Relaxed structures from a DFT study of Hf in place of Nb at the 180° domain wall on (11-20) in R3c LiNbO3

They can include metastable forms and reference structures, such as a clean host or a free molecule. Learned potentials proposed many of the starting structures, and made any amorphous part.

The defect with the wall at one place (HfLi44Nb43O132, charge -1), relaxed in r2SCAN+rVV10:
220
Lattice="9.2254 2.9541 0 -9.2254 5.9081 0 4.6119 1.4767 28.1051" pbc="T T T"
O -1.57 2.256 0.289
O 3.05 4.895 0.333
O -6.183 5.21 0.288
O -1.562 7.849 0.334
O 3.156 2.046 0.619
O -1.457 5 0.618
Nb 4.095 3.547 1.239
Nb -0.517 6.499 1.24
Nb -2.8 3.515 1.306
Li 0.195 3.574 1.33
Li 7.052 3.574 1.289
Nb -7.41 6.468 1.311
Li -4.418 6.528 1.333
Li 2.441 6.527 1.291
O 5.474 4.986 1.958
O 0.861 7.939 1.958
O 5.46 2.273 2.207
O 0.847 5.227 2.207
O 0.891 1.935 2.254
O -3.722 4.888 2.256
O -1.41 3.392 2.815
O -6.021 6.342 2.816
O 3.193 3.75 2.923
O -1.42 6.704 2.924
O 7.795 3.503 3.151
O 3.185 6.455 3.154
Nb -0.514 2.03 3.827
Li 2.508 2.073 3.815
Nb -5.121 4.979 3.833
Li -2.108 5.026 3.822
Nb 1.781 4.993 3.833
Li 4.776 4.981 3.844
Nb -2.831 7.949 3.831
Li 0.159 7.932 3.841
O 0.889 3.487 4.498
O -3.722 6.442 4.498
O 0.891 0.766 4.718
O -3.718 3.725 4.728
O 5.526 3.391 4.828
O 0.915 6.346 4.828
O 3.216 4.873 5.392
O -1.396 7.828 5.392
O -1.413 2.244 5.459
O -6.023 5.202 5.463
O 3.205 2.01 5.706
O -1.405 4.964 5.71
Nb 1.778 0.582 6.385
Nb -2.824 3.531 6.402
Li 0.17 3.538 6.4
Nb 4.087 3.525 6.384
Li 7.089 3.526 6.378
Li -4.438 6.49 6.392
Nb -0.524 6.481 6.386
Li 2.476 6.481 6.376
O 5.509 4.968 7.047
O 0.897 7.928 7.046
O 5.513 2.249 7.285
O 0.902 5.208 7.285
O 0.902 1.923 7.354
O -3.708 4.873 7.364
O -1.398 3.379 7.932
O -6.017 6.345 7.931
O 3.197 3.718 8.024
O -1.414 6.669 8.025
O 7.821 3.484 8.264
O 3.208 6.445 8.259
Li 2.468 2.039 8.939
Nb 6.391 2.059 8.948
Nb -5.148 5.007 8.945
Li -2.127 4.996 8.931
Nb 1.78 5.014 8.947
Li 4.781 5.017 8.948
Nb -0.516 2.03 8.96
Li 0.188 7.985 8.959
O 0.88 3.507 9.597
O -3.728 6.448 9.597
O 10.131 3.764 9.833
O 5.506 6.688 9.832
O 5.515 3.405 9.914
O 0.901 6.361 9.92
O 3.211 4.875 10.483
O -1.406 7.825 10.482
O 7.798 5.203 10.587
O 3.176 8.146 10.575
O 3.198 2.024 10.785
O -1.415 4.963 10.81
Nb 4.075 3.514 11.492
Li 7.089 3.521 11.51
Nb 11.017 3.533 11.548
Li 0.164 3.563 11.496
Li -4.434 6.534 11.494
Nb -0.533 6.472 11.49
Li 2.472 6.465 11.492
Nb 6.383 6.486 11.497
O 5.478 4.988 12.152
O 0.859 7.937 12.15
O 5.506 2.292 12.396
O 0.85 5.217 12.393
O 0.829 1.931 12.468
O -3.707 4.902 12.454
O -6.094 6.445 13.009
O -1.451 3.413 13.074
O 3.148 3.721 13.109
O -1.455 6.716 13.113
O 7.795 3.518 13.402
O 3.134 6.383 13.363
Li 2.475 2.123 14.024
Li -2.073 5.076 14.011
Nb 1.832 5.089 14.045
Li 4.757 5.058 14.015
Li 0.128 8.034 14.035
Hf 4.15 8.001 14.044
Nb 6.428 2.111 14.078
Nb 8.751 5.055 14.054
O 0.866 3.499 14.667
O -3.723 6.508 14.724
O 5.361 3.433 14.999
O 9.974 3.736 15.05
O 0.727 6.359 14.996
O 5.382 6.628 15.062
O -1.523 7.814 15.635
O 3.05 4.823 15.653
O 7.707 5.173 15.696
O 3.03 8.086 15.746
O 2.992 2.095 15.968
O -1.639 5.066 15.975
Li 8.31 3.534 16.628
Li 1.336 3.555 16.611
Nb 4.308 3.596 16.635
Li 3.655 6.462 16.641
Nb 6.618 6.518 16.558
Nb -0.3 6.556 16.641
Nb 2.035 9.448 16.564
Li -3.271 6.514 16.658
O 5.254 5.078 17.311
O 0.635 8.043 17.312
O 5.243 2.227 17.606
O 9.899 4.857 17.556
O 0.634 5.184 17.6
O 5.29 7.804 17.557
O 2.933 3.713 18.174
O -1.688 6.67 18.164
O 7.539 6.294 18.286
O 2.927 9.266 18.294
O 7.57 3.602 18.505
O 2.952 6.558 18.511
Li -1.001 5.029 19.148
Nb 8.954 5.097 19.145
Li 3.618 2.078 19.151
Nb 6.64 2.126 19.158
Nb 2.028 5.07 19.159
Li 5.963 5.103 19.172
Nb 4.338 8.045 19.159
Li 1.343 8.056 19.177
O -3.992 6.584 19.85
O 0.62 3.638 19.85
O 5.243 3.401 20.072
O 0.627 6.356 20.07
O 9.825 3.737 20.194
O 5.213 6.689 20.191
O 2.923 4.86 20.811
O 7.523 5.189 20.757
O -1.691 7.812 20.808
O 2.913 8.143 20.755
O 2.928 2.144 21.057
O -1.686 5.097 21.056
Li 1.346 3.59 21.729
Nb 4.342 3.591 21.721
Li 8.268 3.58 21.7
Li -3.263 6.542 21.728
Nb -0.269 6.543 21.718
Li 3.654 6.533 21.705
Nb 6.645 6.536 21.707
Nb 2.026 9.494 21.702
O 5.222 5.103 22.401
O 0.61 8.055 22.399
O 5.233 7.829 22.649
O 5.218 2.243 22.708
O 9.848 4.875 22.651
O 0.605 5.197 22.708
O 2.907 3.727 23.271
O -1.707 6.681 23.271
O 7.533 6.348 23.386
O 2.918 9.3 23.383
O 7.543 3.628 23.604
O 2.93 6.582 23.604
Li 3.651 2.137 24.261
Li -0.96 5.092 24.261
Nb 2.037 5.079 24.272
Li 5.923 5.052 24.288
Nb 8.938 5.095 24.274
Nb -2.575 8.033 24.27
Li 1.312 8.006 24.285
Nb 4.324 8.052 24.27
O 0.634 3.619 24.951
O -3.98 6.574 24.95
O 5.239 3.369 25.179
O 0.627 6.322 25.179
O 9.836 3.731 25.292
O 5.223 6.686 25.291
O 2.971 4.845 25.896
O 7.536 5.183 25.85
O -1.641 7.8 25.896
O 2.924 8.137 25.85
O 12.182 5.088 26.146
O 7.569 8.043 26.145
Li 1.376 3.544 26.812
Li 8.235 3.546 26.772
Nb 11.227 3.605 26.793
Li -3.238 6.499 26.813
Li 3.623 6.5 26.77
Nb 6.612 6.561 26.791
Nb 4.335 3.573 26.864
Nb -0.28 6.53 26.862
O 5.274 5.072 27.485
O 0.661 8.026 27.486
O 5.38 2.224 27.77
O 10.002 4.864 27.817
O 0.765 5.178 27.768
O 5.389 7.818 27.817

The defect with the wall at one place (HfLi44Nb43O132, charge -1), relaxed in r2SCAN+rVV10:
220
Lattice="9.2254 2.9541 0 -9.2254 5.9081 0 4.6119 1.4767 28.1051" pbc="T T T"
O -1.571 2.262 0.295
O 3.051 4.898 0.335
O -6.185 5.214 0.294
O -1.562 7.852 0.335
O 3.151 2.05 0.62
O -1.462 5.004 0.618
Nb 4.095 3.547 1.24
Nb -0.52 6.502 1.24
Nb -2.808 3.517 1.3
Li 0.188 3.574 1.329
Li 7.052 3.579 1.289
Nb -7.418 6.47 1.303
Li -4.426 6.527 1.331
Li 2.44 6.533 1.292
O 5.471 4.988 1.96
O 0.858 7.94 1.959
O 5.455 2.273 2.207
O 0.843 5.228 2.206
O 0.888 1.937 2.258
O -3.725 4.891 2.259
O -1.415 3.397 2.817
O -6.026 6.346 2.818
O 3.189 3.755 2.924
O -1.424 6.708 2.924
O 7.789 3.505 3.152
O 3.179 6.458 3.156
Nb -0.519 2.036 3.822
Li 2.5 2.075 3.81
Nb -5.126 4.985 3.827
Li -2.116 5.028 3.819
Nb 1.775 4.996 3.831
Li 4.772 4.985 3.841
Li 0.156 7.935 3.838
Nb -2.837 7.952 3.831
O 0.886 3.489 4.499
O -3.725 6.445 4.499
O 0.886 0.766 4.718
O -3.723 3.725 4.729
O 5.518 3.393 4.83
O 0.907 6.347 4.83
O 3.208 4.878 5.395
O -1.404 7.834 5.395
O -1.414 2.246 5.459
O -6.025 5.206 5.463
O 3.197 2.015 5.705
O -1.412 4.969 5.711
Nb 1.775 0.583 6.38
Nb -2.828 3.53 6.398
Li 0.16 3.536 6.397
Nb 4.078 3.531 6.383
Li 7.084 3.534 6.376
Li -4.447 6.487 6.388
Nb -0.532 6.487 6.384
Li 2.471 6.489 6.374
O 5.506 4.965 7.046
O 0.895 7.926 7.045
O 5.501 2.247 7.287
O 0.89 5.206 7.288
O 0.899 1.923 7.351
O -3.709 4.872 7.361
O -1.399 3.376 7.931
O -6.02 6.347 7.927
O 3.194 3.722 8.03
O -1.416 6.675 8.03
O 7.813 3.479 8.27
O 3.199 6.44 8.261
Li 2.467 2.038 8.941
Nb 6.379 2.059 8.942
Nb -5.154 5.007 8.94
Li -2.127 4.996 8.927
Nb 1.769 5.016 8.943
Li 4.78 5.013 8.94
Nb -0.515 2.027 8.956
Li 0.195 7.985 8.953
O 0.879 3.506 9.597
O -3.731 6.445 9.595
O 10.131 3.757 9.828
O 5.504 6.679 9.824
O 5.505 3.398 9.924
O 0.888 6.355 9.93
O 3.196 4.881 10.502
O -1.424 7.832 10.504
O 7.799 5.204 10.58
O 3.176 8.145 10.564
O 3.199 2.03 10.791
O -1.416 4.969 10.812
Li 0.139 3.546 11.491
Nb 4.061 3.531 11.495
Li 7.084 3.543 11.512
Li -4.469 6.52 11.485
Nb -0.55 6.489 11.491
Li 2.468 6.486 11.496
Nb 6.376 6.489 11.487
Nb 11.005 3.545 11.555
O 5.492 4.975 12.153
O 0.862 7.926 12.153
O 5.506 2.272 12.407
O -3.704 4.908 12.431
O 0.849 5.201 12.399
O 0.84 1.94 12.455
O -6.075 6.42 12.987
O -1.433 3.402 13.052
O 3.177 3.693 13.143
O -1.431 6.688 13.15
O 7.811 3.502 13.412
O 3.153 6.355 13.363
Nb 1.797 5.056 14.019
Hf 4.133 7.965 14.03
Li 2.448 2.065 14.056
Nb 6.398 2.071 14.057
Li -2.113 5.002 14.061
Li 4.777 5.026 14.053
Nb 8.704 5.044 14.066
Li 0.146 8.003 14.062
O 0.884 3.494 14.689
O -3.716 6.487 14.748
O 10.1 3.753 14.97
O 5.53 6.663 14.969
O 5.495 3.41 15.072
O 0.863 6.348 15.067
O 3.167 4.873 15.649
O -1.427 7.842 15.639
O 7.784 5.231 15.704
O 3.122 8.17 15.768
O 3.176 2.027 15.95
O -1.445 4.983 15.951
Nb 4.101 3.524 16.592
Li 0.203 3.58 16.562
Li 7.117 3.573 16.573
Li -4.44 6.543 16.603
Nb -0.508 6.478 16.603
Li 2.49 6.494 16.587
Nb 6.405 6.487 16.641
Nb 1.838 9.363 16.59
O 5.466 4.994 17.283
O 0.812 7.955 17.301
O 5.362 2.257 17.612
O 10.011 4.897 17.561
O 0.754 5.217 17.598
O 5.369 7.848 17.568
O 3.078 3.698 18.244
O 7.696 6.318 18.21
O -1.549 6.638 18.244
O 3.07 9.285 18.238
O 7.603 3.587 18.527
O 2.98 6.544 18.533
Nb 2.022 5.05 19.145
Nb 8.977 5.075 19.129
Nb -2.59 8.007 19.137
Li 3.671 2.061 19.192
Li -0.937 4.997 19.199
Li 5.966 5.035 19.223
Li 1.324 7.993 19.223
Nb 4.313 8.049 19.189
O 0.66 3.612 19.857
O -3.952 6.562 19.867
O 5.289 3.372 20.111
O 0.673 6.326 20.109
O 9.86 3.71 20.181
O 5.246 6.666 20.177
O 7.552 5.197 20.728
O 2.938 8.144 20.742
O 2.944 4.838 20.827
O -1.667 7.792 20.825
O 2.955 2.128 21.062
O -1.658 5.085 21.062
Li 1.354 3.609 21.733
Nb 4.347 3.606 21.73
Li 8.26 3.572 21.686
Li 3.653 6.517 21.706
Nb 6.657 6.535 21.692
Li -3.243 6.557 21.738
Nb -0.269 6.562 21.728
Nb 2.03 9.506 21.712
O 5.244 5.103 22.409
O 0.632 8.055 22.411
O 9.865 4.871 22.643
O 5.249 7.826 22.643
O 5.219 2.243 22.73
O 0.606 5.198 22.73
O 2.914 3.719 23.286
O -1.7 6.673 23.287
O 7.546 6.336 23.377
O 2.931 9.293 23.38
O 7.555 3.622 23.601
O 2.942 6.577 23.605
Li 3.664 2.131 24.262
Li -0.954 5.083 24.258
Nb 2.036 5.079 24.265
Li 5.939 5.057 24.291
Nb 8.942 5.095 24.272
Nb -2.575 8.034 24.265
Li 1.328 8.007 24.293
Nb 4.338 8.046 24.266
O 0.636 3.614 24.954
O -3.976 6.57 24.955
O 5.249 3.374 25.188
O 0.636 6.327 25.189
O 9.841 3.73 25.29
O 5.229 6.683 25.29
O 7.541 5.187 25.845
O 2.928 8.141 25.847
O 2.967 4.845 25.902
O -1.644 7.801 25.902
O 12.184 5.089 26.147
O 7.571 8.043 26.145
Li 1.372 3.548 26.811
Li 8.233 3.551 26.772
Nb 11.23 3.605 26.792
Li -3.243 6.503 26.812
Li 3.619 6.504 26.769
Nb 6.616 6.563 26.796
Nb 4.329 3.585 26.858
Nb -0.285 6.54 26.857
O 5.275 5.076 27.488
O 0.661 8.03 27.489
O 5.372 2.227 27.773
O 9.999 4.866 27.816
O 0.758 5.181 27.771
O 5.387 7.819 27.815
